Relaxed crystal structures

TlAlCr2O8 (C2/m), relaxed in r2SCAN:
{"group": "C2/m", "cell": {"a": 8.653, "b": 5.361, "c": 7.759, "beta": 94.58}, "sites": [["Tl", "2a", 0, 0, 0], ["Al", "2c", 0, 0, 0.5], ["Cr", "4i", 0.3687, 0, 0.7006], ["O", "4i", 0.214, 0, 0.5658], ["O", "4i", 0.3244, 0, 0.8969], ["O", "8j", 0.0272, 0.2453, 0.3304]]}

Mg2AlTaO6 (R3), relaxed in r2SCAN:
{"group": "R3", "cell": {"a": 5.067, "c": 13.559}, "sites": [["Mg", "3a", 0, 0, 0.288], ["Mg", "3a", 0, 0, 0.7835], ["Al", "3a", 0, 0, -0.0028], ["Ta", "3a", 0, 0, 0.4967], ["O", "9b", 0.0459, 0.3431, 0.0642], ["O", "9b", 0.6454, 0.9483, 0.5669]]}

TlAl(SO4)2 (P-3), relaxed in r2SCAN:
{"group": "P-3", "cell": {"a": 4.747, "c": 8.343}, "sites": [["Tl", "1a", 0, 0, 0], ["Al", "1b", 0, 0, 0.5], ["S", "2d", "1/3", "2/3", 0.307], ["O", "2d", "1/3", "2/3", 0.1327], ["O", "6g", 0.2793, 0.3493, 0.3667]]}
